Relaxed point defects in Y2Hf2O7 (Fd-3m)

Each is one defect in a periodic cell, named by the atoms that it adds and removes. Nearby atoms may have rearranged, and its site needn't be the most stable one. Unless it was free, the lattice is the bulk crystal's, which may come from another functional.

One Hf vacancy (Hf15O56Y16), relaxed in r2SCAN:
87
Lattice="0 10.4574 0 -10.4574 0 0 -10.4574 10.4574 10.4574" pbc="T T T"
Y -2.523 7.844 0.048
Y -5.201 5.214 0.101
O -1.267 3.953 1.095
O -11.267 6.654 1.145
O -3.962 3.551 1.207
O -6.198 11.588 1.248
O -9.26 1.397 1.32
O -9.138 4.846 1.265
O -6.77 6.793 1.299
O -8.959 8.759 1.256
O -4.128 9.486 1.274
O -2.086 1.47 1.455
O -3.806 6.544 1.481
O -11.743 9.242 1.682
O -6.546 3.938 1.752
Hf -10.427 7.87 2.504
Hf -5.182 2.632 2.603
Hf -7.805 5.318 2.554
Hf -2.74 10.4 2.614
Y -10.787 12.892 2.624
Y -2.683 5.057 2.682
Y -5.11 7.869 2.692
Y -8.026 10.74 2.798
O -9.042 6.712 3.543
O -4.143 11.563 3.539
O -6.632 9.293 3.736
O -11.804 6.878 3.829
O -4.055 14.175 3.801
O -9.66 9.277 3.898
O -6.652 12.317 3.909
O -8.545 4.12 3.998
O -11.902 11.279 3.958
O -11.68 14.319 4.048
O -6.409 6.462 4.104
O -13.99 8.989 4.052
O -14.567 6.395 4.207
O -9.317 11.896 4.347
O -5.305 5.872 4.837
Y -10.267 5.322 5.054
Y -8.005 8.078 5.139
Y -13.243 12.993 5.15
Y -5.467 10.629 5.15
Hf -13.022 7.619 5.302
Hf -10.53 10.527 5.316
Hf -7.882 13.196 5.352
O -11.945 9.122 6.186
O -7.197 11.51 6.354
O -8.958 6.578 6.467
O -9.159 9.56 6.522
O -14.474 11.603 6.519
O -9.45 14.057 6.549
O -6.663 14.271 6.513
O -11.838 16.697 6.452
O -11.405 11.908 6.629
O -16.822 8.95 6.74
O -13.805 14.412 6.683
O -14.302 7.138 6.795
Y -15.55 13.291 7.829
Y -10.472 18.243 7.812
Hf -18.139 10.298 7.931
Y -7.931 15.494 7.912
Hf -13.245 15.921 7.911
Y -12.915 10.642 7.962
Hf -10.409 13.038 8.096
Hf -15.646 18.35 8.126
O -9.05 11.659 8.783
O -11.757 14.434 8.825
O -17.093 17.112 8.829
O -14.463 9.319 8.898
O -19.411 9.046 9.046
O -16.878 11.621 8.958
O -11.702 9.174 9.14
O -11.849 16.923 9.104
O -14.243 14.57 9.198
O -19.708 14.254 9.303
O -16.952 14.383 9.291
O -14.468 17.092 9.254
O -11.639 11.923 9.364
O -19.673 16.933 9.373
O -14.282 11.894 9.464
O -16.926 19.571 9.589
Hf -15.6 10.58 10.229
Hf -18.336 18.177 10.226
Hf -12.985 13.295 10.306
Hf -10.593 15.646 10.277
Y -18.164 12.991 10.406
Y -20.768 20.788 10.367
